Relaxed structures from a DFT study of interstitial H near the interface of Si3N4 on the polar faces of Al0.25Ga0.75N

They can include metastable forms and reference structures, such as a clean host or a free molecule. Learned potentials proposed many of the starting structures, and made any amorphous part.

A periodic cell (Al40Ga110H43N292Si100, charge -1), relaxed in HSE06:
585
Lattice="11.0371 11.4701 0 -11.9201 11.4701 0 -0.3003 -0.2072 23.7841" pbc="T T T"
H -4.152 10.308 0.022
H 7.31 10.263 0.03
N 0.026 6.63 0.506
N -1.714 12.668 0.474
N 9.759 12.671 0.477
N -0.404 18.104 0.535
N -2.307 4.412 0.674
N 4.313 11.1 0.746
N -2.742 15.879 0.675
N -5.813 16.482 0.742
N 0.758 3.529 0.838
N 2.13 8.901 0.812
N -0.902 9.68 0.84
N -7.171 11.08 0.772
N -4.92 13.445 0.795
N 6.554 13.454 0.792
N -8.084 14.192 0.834
N 3.392 14.19 0.826
N 0.313 14.991 0.837
N 5.646 16.499 0.763
N 1.681 20.375 0.85
N -1.357 21.153 0.833
N 3.109 5.812 0.882
N -3.174 7.373 0.917
N -6.235 8.046 0.917
N 5.247 8.043 0.881
N -3.623 18.848 0.931
N -3.996 10.418 1.011
N 7.47 10.407 1.015
N -10.281 11.891 0.96
N 1.201 11.876 0.966
N 2.657 17.282 0.962
Ga -3.172 13.966 1.247
Ga 8.304 13.972 1.246
Ga 1.788 7.044 1.331
Ga -1.334 7.857 1.335
Al -2.212 10.965 1.33
Al 9.247 10.966 1.329
Ga -1.79 19.331 1.343
Al 0.411 1.687 1.362
Ga -0.524 4.876 1.393
Ga -3.644 5.575 1.443
Al 4.77 6.26 1.415
Al 0.863 10.173 1.45
Ga -5.373 11.741 1.423
Ga 6.105 11.743 1.416
Ga -8.555 12.375 1.442
Ga 2.926 12.365 1.438
Al -0.027 13.141 1.362
Ga -6.224 14.659 1.397
Ga 5.249 14.66 1.397
Ga -0.967 16.341 1.396
Ga -4.086 17.044 1.444
Ga 1.343 18.525 1.378
Al 0.396 21.666 1.429
Ga 2.596 4.13 1.477
Ga -4.488 8.63 1.548
Ga -7.578 9.335 1.499
Ga 3.909 9.343 1.454
Ga 2.14 15.568 1.458
Al 4.321 17.742 1.455
Ga 6.96 8.62 1.584
N -2.237 10.931 3.243
N 9.223 10.937 3.243
N 0.364 1.766 3.277
N -2.685 2.517 3.252
N -0.53 4.835 3.304
N 4.89 6.27 3.291
N 1.649 7.084 3.278
N -1.397 7.844 3.293
N 3.924 9.416 3.345
N -0.074 13.219 3.277
N -3.119 13.979 3.254
N -0.947 16.314 3.308
N -1.827 19.312 3.301
N 0.418 21.551 3.335
N 2.592 4.109 3.42
N -3.656 5.548 3.366
N -6.655 6.333 3.376
N -7.584 9.327 3.423
N 0.902 10.042 3.352
N -5.386 11.667 3.37
N 6.101 11.692 3.365
N -8.424 12.438 3.387
N 3.054 12.449 3.381
N -6.244 14.772 3.355
N 5.223 14.797 3.355
N 2.135 15.533 3.404
N -4.073 17.007 3.366
N 1.287 18.588 3.374
N -4.535 8.614 3.455
N 6.901 8.599 3.484
Ga -1.378 1.244 3.941
Ga -0.898 9.637 3.933
Ga -10.231 11.925 3.918
Ga 1.261 11.889 3.917
Ga -1.811 12.706 3.943
Ga -4.915 13.475 3.929
Ga 6.562 13.486 3.927
Al 2.597 17.304 3.92
Ga -1.379 21.118 3.934
Ga 0.825 3.544 3.962
Ga -2.277 4.284 3.95
Al 3.076 5.966 3.968
Ga -0.05 6.603 3.972
Ga -3.152 7.344 3.979
Al 5.071 8.035 4.045
Al -6.265 8.083 4.015
Al 2.244 8.752 4.017
Ga -4.014 10.431 3.971
Ga 7.434 10.416 3.973
Ga -7.132 11.152 4.034
Ga 4.354 11.164 4.015
Ga 3.462 14.234 3.989
Ga -8.021 14.256 3.987
Ga 0.367 14.984 3.964
Ga -2.708 15.753 3.951
Al -5.818 16.513 3.954
Al 5.646 16.528 3.974
Ga -0.481 18.079 3.993
Ga -3.619 18.816 3.982
Al 1.695 20.329 3.999
H 3.468 7.561 4.593
N 2.559 17.314 5.849
N -1.381 1.227 5.895
N 0.772 3.536 5.922
N -2.227 4.299 5.903
N 2.986 5.794 5.914
N -0.029 6.557 5.936
N -3.144 7.359 5.917
N -6.285 8.128 5.896
N 5.228 8.138 5.945
N -9.313 8.851 5.901
N 2.144 8.87 5.943
N -0.946 9.651 5.887
N -4.055 10.454 5.924
N 7.429 10.459 5.928
N -10.224 11.929 5.894
N 1.254 11.936 5.895
N -1.82 12.697 5.898
N -4.928 13.425 5.904
N 6.548 13.43 5.903
N -8.022 14.21 5.933
N 3.455 14.223 5.933
N 0.335 15.016 5.921
N -2.665 15.767 5.904
N -5.813 16.511 5.853
N 5.666 16.513 5.861
N -0.469 18.027 5.944
N -3.576 18.826 5.921
N -1.382 21.12 5.887
N -7.107 11.126 5.986
N 4.371 11.13 5.98
Ga -2.715 2.498 6.511
Ga 2.566 4.03 6.538
Al -0.49 4.802 6.519
Ga -3.603 5.557 6.496
Ga -6.704 6.319 6.514
Ga 4.767 6.323 6.52
Al 1.73 7.092 6.502
Ga -1.358 7.871 6.529
Ga -4.5 8.643 6.504
Ga 6.988 8.645 6.512
Al -7.582 9.364 6.522
Al 3.896 9.359 6.53
Ga -10.647 10.146 6.547
Ga -2.265 10.914 6.541
Ga 9.211 10.917 6.541
Al -5.37 11.682 6.531
Al 6.106 11.68 6.528
Ga -3.156 13.967 6.512
Ga -6.252 14.731 6.528
Ga 5.229 14.728 6.531
Ga 2.129 15.521 6.52
Al -0.936 16.271 6.523
Ga -4.05 17.027 6.494
Al 1.281 18.563 6.49
Ga -1.805 19.341 6.533
Ga 0.384 1.737 6.553
Ga 0.83 10.15 6.551
Ga -8.464 12.432 6.561
Ga 3.015 12.43 6.558
Ga -0.052 13.207 6.554
N -0.487 4.788 8.42
N -3.651 5.552 8.434
N 1.723 7.093 8.396
N -7.555 9.326 8.414
N 3.924 9.332 8.426
N -5.383 11.684 8.437
N 6.097 11.686 8.438
N -0.927 16.26 8.421
N -4.092 17.021 8.435
N 1.286 18.564 8.382
N 0.417 1.696 8.53
N -2.72 2.501 8.456
N 2.609 3.992 8.504
N -6.651 6.314 8.475
N 4.829 6.31 8.489
N -1.373 7.909 8.476
N -4.533 8.625 8.45
N 6.957 8.628 8.465
N -10.631 10.189 8.522
N 0.84 10.196 8.534
N -2.268 10.914 8.497
N 9.214 10.914 8.497
N -8.495 12.465 8.528
N 2.982 12.472 8.527
N -0.024 13.172 8.53
N -3.161 13.97 8.457
N -6.288 14.751 8.492
N 5.191 14.754 8.492
N 2.171 15.478 8.483
N -1.811 19.379 8.478
Ga -2.278 4.309 9.026
Al -5.371 5.032 9.049
Ga -0.039 6.601 9.026
Ga -3.163 7.358 9.013
Al -6.255 8.088 9.027
Al 5.227 8.088 9.024
Ga -2.721 15.779 9.026
Ga -0.479 18.072 9.024
Ga -3.604 18.827 9.017
Ga -1.39 1.234 9.107
Ga 0.842 3.511 9.134
Ga 3.022 5.808 9.087
Ga -9.324 8.856 9.107
Ga 2.152 8.859 9.105
Ga -4.051 10.407 9.083
Ga 7.429 10.408 9.086
Ga -7.167 11.131 9.062
Ga 4.311 11.134 9.064
Ga -1.831 12.704 9.106
Ga -4.939 13.468 9.088
Ga 6.54 13.467 9.089
Al -8.021 14.222 9.107
Al 3.457 14.226 9.099
Ga 0.402 14.985 9.128
Al -5.813 16.5 9.052
Ga 2.581 17.284 9.088
Ga -0.919 9.692 9.189
Al -10.202 11.922 9.165
Al 1.276 11.924 9.168
Ga -1.36 21.162 9.188
N -5.351 5 10.944
N -3.137 7.379 10.924
N -6.267 8.083 10.916
N 5.213 8.083 10.918
N -5.79 16.466 10.948
N -0.458 18.11 10.95
N -3.575 18.847 10.928
N -2.284 4.311 10.952
N 2.964 5.839 11.04
N -0.021 6.639 10.953
N -4.048 10.408 11.049
N -7.212 11.043 11.005
N 4.266 11.048 11.008
N -8.015 14.23 11.008
N 3.461 14.235 11.002
N -2.723 15.781 10.953
N 2.523 17.312 11.037
N -1.411 1.294 11.053
N 0.817 3.493 11.134
N -9.301 8.805 11.077
N 2.176 8.805 11.079
N 7.431 10.41 11.053
N -10.232 11.92 11.092
N 1.247 11.924 11.095
N -1.851 12.763 11.053
N -4.881 13.447 11.063
N 6.597 13.449 11.063
N 0.379 14.967 11.127
N -0.923 9.753 11.213
N -1.363 21.223 11.211
Ga -0.511 4.863 11.526
Ga -0.952 16.334 11.524
Al 0.353 1.706 11.647
Al -2.692 2.577 11.575
Ga -3.617 5.618 11.579
Ga -6.696 6.27 11.555
Ga 4.782 6.269 11.553
Ga -1.382 7.898 11.602
Ga -4.496 8.593 11.562
Ga 6.983 8.592 11.561
Al -7.553 9.262 11.598
Al 3.926 9.262 11.595
Ga -5.454 11.635 11.591
Ga 6.024 11.636 11.592
Al -0.088 13.179 11.645
Al -3.133 14.047 11.575
Ga -6.249 14.696 11.628
Ga 5.228 14.698 11.625
Ga -4.059 17.087 11.581
Ga -1.822 19.368 11.602
Al 1.668 7.07 11.673
Ga -8.443 12.433 11.705
Ga 3.036 12.436 11.704
Al 1.227 18.541 11.675
Ga 2.604 4.056 11.779
Ga -2.347 11.025 11.75
Ga 9.131 11.026 11.752
Ga 2.163 15.527 11.778
Ga -10.537 10.116 11.863
Ga 0.942 10.116 11.861
H 0.234 1.501 13.226
H -0.208 12.985 13.225
H -8.202 12.588 13.29
H 3.279 12.598 13.289
N -2.537 2.944 13.383
N -5.825 11.492 13.425
N 5.653 11.494 13.426
N -2.978 14.415 13.383
N -0.685 5.198 13.454
N -3.405 5.765 13.495
N -6.472 6.102 13.454
N 5.008 6.101 13.454
N 1.385 7.156 13.548
N -1.495 7.81 13.495
N -4.505 8.273 13.451
N 6.975 8.273 13.451
N -1.125 16.668 13.453
N -3.844 17.236 13.497
N 0.945 18.625 13.548
N -1.934 19.281 13.496
N -7.427 8.686 13.553
N 4.052 8.685 13.553
N 2.947 4.278 13.658
N -6.351 14.607 13.734
N 5.127 14.61 13.732
N 2.505 15.75 13.657
N -9.91 9.831 13.816
N 1.57 9.832 13.815
N -2.902 11.475 13.809
N 8.577 11.476 13.81
H -0.021 4.534 13.876
Si -2.328 4.564 13.928
H -7.22 9.619 13.943
H 4.259 9.618 13.943
H 6.097 14.864 13.946
Si -2.768 16.034 13.928
H -0.46 16.004 13.875
Si -3.09 7.407 14.006
Si -5.996 7.612 14.04
Si 5.484 7.611 14.039
H -5.381 14.862 13.95
Si -3.53 18.878 14.006
Si -0.221 6.839 14.112
Si -0.662 18.309 14.114
Si -7.374 16.122 14.214
Si 4.105 16.122 14.213
H 0.449 2.648 14.303
Si 2.378 8.346 14.311
H 0.008 14.121 14.304
Si 1.935 19.817 14.313
H -2.162 10.983 14.359
H 9.316 10.984 14.361
Si -4.525 11.196 14.489
Si 6.953 11.197 14.489
Si -6.315 12.822 14.451
Si 5.164 12.824 14.451
Si -3.08 13.196 14.566
Si 8.398 13.197 14.566
N 0.553 3.389 15.007
N 0.112 14.86 15.008
Si 2.171 3.907 15.123
Si -10.584 10.604 15.111
Si 0.897 10.605 15.11
N -4.66 12.861 15.149
N 6.818 12.863 15.149
Si 1.73 15.379 15.123
N -10.395 12.275 15.379
N 1.084 12.277 15.378
N -0.806 10.655 15.531
N -1.249 22.124 15.533
N -2.277 4.316 15.595
N -2.716 15.787 15.596
N -3.022 7.855 15.713
N -8.555 14.215 15.706
N 2.925 14.218 15.705
N -3.462 19.326 15.713
N -1.379 1.839 15.766
N -5.797 7.658 15.752
N 5.683 7.657 15.751
N -4.895 10.183 15.787
N 6.584 10.183 15.787
N -7.263 11.946 15.768
N 4.216 11.949 15.77
N -1.82 13.31 15.765
N -0.394 6.79 15.864
N -7.226 16.309 15.946
N 4.253 16.312 15.945
N -0.834 18.261 15.866
Si -0.863 3.46 16.023
N -8.677 8.05 16.005
N 2.803 8.049 16.004
Si -1.303 14.931 16.024
Si -0.098 0.811 16.136
Si -0.538 12.281 16.134
Si -8.898 12.654 16.142
Si 2.581 12.657 16.142
H -2.438 5.107 16.202
H -2.879 16.578 16.203
N 1.498 16.729 16.25
N 1.939 5.256 16.251
Si -4.451 8.593 16.288
Si 7.029 8.593 16.288
Si -1.679 7.584 16.746
Si -7.112 7.936 16.744
Si 4.368 7.934 16.743
N -10.2 10.024 16.749
N 1.28 10.025 16.748
Si -2.12 19.056 16.748
Si -6.214 10.871 16.775
Si 5.266 10.872 16.776
Si -7.393 14.819 16.839
Si 4.086 14.822 16.84
H -5.513 13.53 16.923
H 5.967 13.535 16.92
Si 0.484 5.753 17.003
Si 0.044 17.225 17.005
Si 3.432 5.399 17.054
Si -0.37 10.202 17.149
Si 2.991 16.873 17.052
Si -0.812 21.673 17.152
Si -8.975 9.164 17.447
Si 2.505 9.164 17.443
N -7.243 9.581 17.375
N 4.238 9.581 17.373
N -0.416 4.216 17.464
N -0.855 15.688 17.466
N -6.239 13.834 17.576
N 5.243 13.839 17.575
H -4.67 6.053 17.689
H -5.111 17.529 17.695
N -1.186 8.918 17.785
N -9.334 12.831 17.785
N 2.14 12.838 17.784
N -1.626 20.389 17.789
N -0.147 0.319 17.86
N -2.081 6.434 17.941
N 4.048 6.708 17.948
N -0.59 11.788 17.858
N -2.521 17.906 17.943
N 3.604 18.18 17.95
N -4.405 8.775 18.003
N 7.077 8.775 18.003
N -5.086 11.597 18.031
N 6.4 11.599 18.028
N 3.489 4.011 18.057
N 3.047 15.486 18.056
H -9.895 12.096 18.189
H 1.581 12.103 18.187
N 0.598 6.752 18.434
N 0.158 18.222 18.439
H -3.183 13.62 18.538
H 8.297 13.617 18.534
Si -3.552 5.997 18.646
Si -3.992 17.469 18.649
Si -4.119 10.367 18.729
Si 7.364 10.368 18.727
Si -9.248 14.204 18.795
Si 2.226 14.211 18.793
Si -1.421 3.896 18.903
Si -1.86 15.366 18.903
N -1.829 2.215 18.977
Si -6.029 12.756 19.008
Si 5.457 12.76 19.004
N -2.269 13.685 18.976
N -3.127 4.435 19.197
Si -0.914 6.519 19.227
N -9.374 8.85 19.184
N 2.105 8.848 19.179
N -3.566 15.904 19.191
Si -1.355 17.989 19.228
Si -1.115 0.691 19.279
N -2.508 10.679 19.349
Si -1.558 12.159 19.276
N 8.973 10.679 19.352
Si -1.378 9.302 19.484
Si -1.817 20.773 19.489
Si -4.984 8.131 19.566
Si 6.5 8.132 19.567
Si 4.271 6.284 19.668
Si 3.826 17.755 19.67
N 1.304 3.034 19.825
Si 1.598 7.268 19.782
N -6.946 11.407 19.81
N 4.534 11.414 19.798
N 0.857 14.508 19.825
Si 1.157 18.74 19.788
N -0.547 4.983 19.925
N -0.991 16.454 19.931
N -8.097 13.762 19.966
N 3.374 13.772 19.967
N -6.497 16.378 20.018
N 4.977 16.383 20.022
N 2.56 5.865 20.119
N -3.99 6.865 20.093
N -6.59 7.932 20.118
N 4.893 7.932 20.114
N 2.117 17.337 20.126
N -4.424 18.337 20.099
N -1.592 7.78 20.165
N -4.844 9.759 20.168
N 6.638 9.761 20.165
N -5.522 13.957 20.217
N 5.952 13.962 20.22
N -2.027 19.25 20.17
Si -4.378 4.062 20.294
N 1.692 11.797 20.349
Si -4.813 15.525 20.288
N -0.029 9.894 20.43
Si -9.763 10.069 20.424
Si 1.716 10.069 20.416
N -9.784 11.795 20.359
N -0.471 21.365 20.437
Si 1.124 4.662 20.466
Si 0.68 16.134 20.471
Si 4.781 9.75 20.644
Si 3.325 12.21 20.642
Si -7.025 14.841 20.606
Si 4.449 14.844 20.609
Si -6.7 9.746 20.653
Si -8.151 12.206 20.656
Si 1.127 1.605 20.909
H -0.386 10.705 20.948
Si 0.683 13.074 20.904
N -0.49 0.939 20.999
N -0.933 12.406 20.996
H -0.828 22.179 20.952
Si -2.796 7.374 21.315
H 0.143 8.222 21.337
Si -3.232 18.848 21.322
H -0.297 19.693 21.349
N 0.686 7.361 21.385
N 0.25 18.835 21.399
N -8.342 9.894 21.519
N 3.14 9.903 21.505
Si -4.222 10.093 21.767
Si 7.258 10.1 21.766
N -4.138 4.324 22.031
N -3.546 11.745 22.024
N 7.933 11.751 22.021
N -4.566 15.788 22.021
N 0.765 4.829 22.173
N -1.946 6.025 22.195
N -3.29 8.74 22.17
N 8.195 8.749 22.171
N 5.529 10.161 22.241
N 0.327 16.3 22.184
N -2.378 17.502 22.212
N -5.952 10.153 22.252
N -7.856 12.415 22.332
N 3.625 12.425 22.314
N -7.411 15.112 22.258
N 4.06 15.122 22.262
Si -1.667 1.257 22.385
N 1.668 2.302 22.395
N -1.372 3.035 22.384
H -6.016 6.142 22.391
H 5.474 6.131 22.38
H -4.347 12.29 22.36
H 7.13 12.296 22.355
Si -2.108 12.721 22.384
N 1.223 13.769 22.392
N -1.81 14.502 22.382
Si -0.181 6.237 22.483
Si -0.613 17.711 22.498
Si -2.526 4.404 22.687
Si -2.962 15.873 22.688
Si -7.429 10.834 22.808
Si 4.055 10.846 22.793
Si -6.15 16.212 22.783
Si 5.317 16.222 22.793
Si 0.371 3.355 22.902
Si -8.499 13.89 22.901
Si 2.978 13.888 22.892
Si -0.075 14.819 22.899
H 4.999 7.896 23.648
H 1.885 8.698 23.576
H -1.227 9.463 23.602
H 1.448 20.157 23.614
H -1.706 20.929 23.595
H -3.529 7.327 23.692
H -6.505 7.89 23.683
H -3.988 18.813 23.708
